Relaxed point defects in CSi4S6 (F-43m)

Each is one defect in a periodic cell, named by the atoms that it adds and removes. Nearby atoms may have rearranged, and its site needn't be the most stable one. Unless it was free, the lattice is the bulk crystal's, which may come from another functional.

B in place of one C atom (BC11S72Si48, charge -1), relaxed in r2SCAN+rVV10:
132
Lattice="-9.4604 0 -9.4604 -9.4604 9.4604 0 9.4604 9.4604 -9.4604" pbc="T T T"
S -2.386 11.861 -18.832
S -7.064 16.536 -18.828
S -4.627 11.821 -16.561
S -2.365 14.08 -16.56
S -4.829 16.559 -16.556
S -2.392 9.547 -16.517
S -0.083 11.855 -16.533
S -7.087 14.301 -16.546
S -9.382 16.515 -16.531
S -7.069 18.826 -16.534
Si -3.591 8.296 -15.326
Si -5.886 10.611 -15.345
Si -8.305 13.04 -15.34
Si -10.629 15.326 -15.33
S -2.361 11.817 -14.302
S -7.092 16.548 -14.301
C -4.743 9.459 -14.182
C -9.464 14.18 -14.182
S -2.394 7.067 -14.062
S -7.103 11.817 -14.079
S 2.385 11.851 -14.078
S -2.361 16.565 -14.082
Si -5.893 8.314 -13.033
Si 3.579 8.313 -13.045
Si -3.577 10.609 -13.041
Si -10.609 13.031 -13.033
Si -1.152 13.044 -13.046
Si -8.306 15.338 -13.04
S 2.385 14.075 -11.851
S -2.391 18.827 -11.86
S -7.094 4.62 -11.832
S -2.35 4.839 -11.814
S -9.567 7.085 -11.814
S -4.631 7.104 -11.823
S -0.1 7.095 -11.824
S -11.833 9.343 -11.821
S -2.358 9.349 -11.834
S -7.1 9.573 -11.814
S 2.371 9.577 -11.826
S -14.289 11.825 -11.824
S -9.356 11.815 -11.822
S -4.834 11.812 -11.813
S 0.107 11.83 -11.833
S 4.621 11.843 -11.841
S -7.102 14.074 -11.823
S -2.364 14.302 -11.823
S -0.083 16.533 -11.85
S -4.63 16.554 -11.83
Si -3.574 3.581 -10.61
Si -5.887 5.884 -10.614
Si -8.312 8.305 -10.607
Si 1.161 8.315 -10.619
Si -10.622 10.608 -10.611
Si -1.152 10.62 -10.623
Si -3.578 13.04 -10.612
Si -5.887 15.341 -10.616
S -7.056 2.392 -9.557
S -11.819 7.089 -9.572
S -2.349 7.103 -9.585
S -7.1 11.811 -9.574
S 2.372 11.825 -9.576
C -4.72 4.746 -9.465
C -9.467 9.458 -9.459
C 0.004 9.469 -9.47
C -4.744 14.181 -9.461
S -2.396 16.515 -9.549
S 2.368 7.103 -9.353
S -2.36 11.832 -9.353
S -7.104 7.091 -9.347
S -11.832 11.821 -9.347
Si -8.287 1.169 -8.297
Si -5.87 3.595 -8.305
Si -13.038 5.879 -8.312
Si -3.564 5.894 -8.323
Si -10.619 8.306 -8.306
Si -1.146 8.319 -8.32
Si 8.287 8.29 -8.293
Si -8.312 10.606 -8.305
Si 1.161 10.617 -8.315
Si -5.893 13.031 -8.317
Si 3.581 13.043 -8.314
Si -3.593 15.324 -8.297
S -4.614 2.387 -7.086
S -2.35 4.631 -7.116
S 2.361 4.838 -7.102
S -7.063 4.858 -7.072
S -9.358 7.095 -7.101
S -4.819 7.108 -7.108
S 0.114 7.107 -7.114
S 4.608 7.06 -7.06
S -7.105 9.342 -7.093
S 2.369 9.348 -7.107
S -11.819 9.574 -7.092
S -2.349 9.585 -7.104
S -9.567 11.814 -7.085
S -4.632 11.814 -7.112
S -0.099 11.826 -7.097
S -2.401 14.057 -7.065
Si -5.878 1.16 -5.881
Si -8.301 3.593 -5.877
Si 1.152 3.581 -5.884
Si -10.616 5.882 -5.883
Si -1.146 5.896 -5.899
Si -13.038 8.315 -5.879
Si -3.564 8.323 -5.895
Si -5.887 10.61 -5.887
S -2.383 2.389 -4.857
S -7.067 7.075 -4.855
S 2.36 7.1 -4.839
S -2.349 11.81 -4.839
C -4.732 0.007 -4.735
C -9.459 4.735 -4.734
C -0.002 4.746 -4.747
C -4.719 9.464 -4.746
S -2.35 7.115 -4.635
S -7.094 11.829 -4.624
Si -3.584 1.159 -3.591
Si -1.162 3.596 -3.597
Si -8.302 5.877 -3.589
Si 1.151 5.882 -3.581
Si -5.869 8.304 -3.595
Si -3.574 10.608 -3.58
S 0.086 2.396 -2.408
S -2.38 4.858 -2.389
S -4.613 7.076 -2.395
S -7.053 9.559 -2.392
Si -1.172 1.173 -1.177
Si -3.582 3.593 -1.159
Si -5.877 5.878 -1.161
Si -8.285 8.299 -1.169
B -0.003 0.005 -0.004
C -4.731 4.734 -0.007
